Relaxed crystal structures

CuZn2AlS4 (I-42m), relaxed in HSE06:
{"group": "I-42m", "cell": {"a": 5.386, "c": 10.656}, "sites": [["Cu", "2a", 0, 0, 0], ["Al", "2b", 0, 0, 0.5], ["Zn", "4d", 0, 0.5, 0.25], ["S", "8i", 0.2561, 0.2561, 0.1214]]}

CuZn2ScS4 (I-42m), relaxed in HSE06:
{"group": "I-42m", "cell": {"a": 5.425, "c": 11.227}, "sites": [["Cu", "2a", 0, 0, 0], ["Sc", "2b", 0, 0, 0.5], ["Zn", "4d", 0, 0.5, 0.25], ["S", "8i", 0.2418, 0.2418, 0.1283]]}

Cu2Zn3SiS6 (C2), relaxed in HSE06:
{"group": "C2", "cell": {"a": 5.325, "b": 15.837, "c": 5.377, "beta": 89.95}, "sites": [["Si", "2a", 0, 0, 0], ["Cu", "2b", 0, 0.4993, 0.5], ["Cu", "2b", 0, 0.1594, 0.5], ["Zn", "2a", 0, 0.6666, 0], ["Zn", "2a", 0, 0.3279, 0], ["Zn", "2b", 0, 0.8312, 0.5], ["S", "4c", 0.2343, 0.0747, 0.2346], ["S", "4c", 0.2466, 0.247, 0.7401], ["S", "4c", 0.264, 0.4217, 0.2348]]}

Cu2Zn3SiS6 (P31m), relaxed in HSE06:
{"group": "P31m", "cell": {"a": 6.528, "c": 6.179}, "sites": [["Si", "1a", 0, 0, 0], ["Cu", "2b", "1/3", "2/3", 0.0234], ["Zn", "3c", 0.3367, 0, 0.5154], ["S", "1a", 0, 0, 0.3558], ["S", "2b", "1/3", "2/3", 0.3957], ["S", "3c", 0.3121, 0, 0.8983]]}

Cu2Zn3SiS6 (Cm), relaxed in HSE06:
{"group": "Cm", "cell": {"a": 6.528, "b": 11.349, "c": 6.498, "beta": 108.99}, "sites": [["Si", "2a", 0, 0, 0], ["Cu", "4b", 0.0082, 0.3308, 0.0144], ["Zn", "2a", 0.5181, 0, 0.513], ["Zn", "4b", 0.4899, 0.3321, 0.5114], ["S", "2a", 0.1191, 0, 0.3585], ["S", "4b", 0.1212, 0.3304, 0.3877], ["S", "2a", 0.6527, 0, 0.9015], ["S", "4b", 0.1255, 0.1547, 0.8947]]}

CuZn2BS4 (I-42m), relaxed in HSE06:
{"group": "I-42m", "cell": {"a": 5.223, "c": 9.964}, "sites": [["Cu", "2a", 0, 0, 0], ["B", "2b", 0, 0, 0.5], ["Zn", "4d", 0, 0.5, 0.25], ["S", "8i", 0.2835, 0.2835, 0.1103]]}

CuZn2AlS4 (Pmn21), relaxed in HSE06:
{"group": "Pmn2_1", "cell": {"a": 7.598, "b": 6.545, "c": 6.228}, "sites": [["Zn", "4b", 0.251, 0.3317, 0], ["Cu", "2a", 0, 0.8405, 0.0018], ["Al", "2a", 0, 0.1705, 0.4976], ["S", "4b", 0.2458, 0.3282, 0.378], ["S", "2a", 0, 0.8452, 0.3756], ["S", "2a", 0, 0.1719, 0.8615]]}

CuZn2AlS4 (P-42m), relaxed in HSE06:
{"group": "P-42m", "cell": {"a": 5.378, "c": 5.334}, "sites": [["Cu", "1a", 0, 0, 0], ["Al", "1d", 0.5, 0.5, 0], ["Zn", "2f", 0.5, 0, 0.5], ["S", "4n", 0.2539, 0.2539, 0.2419]]}
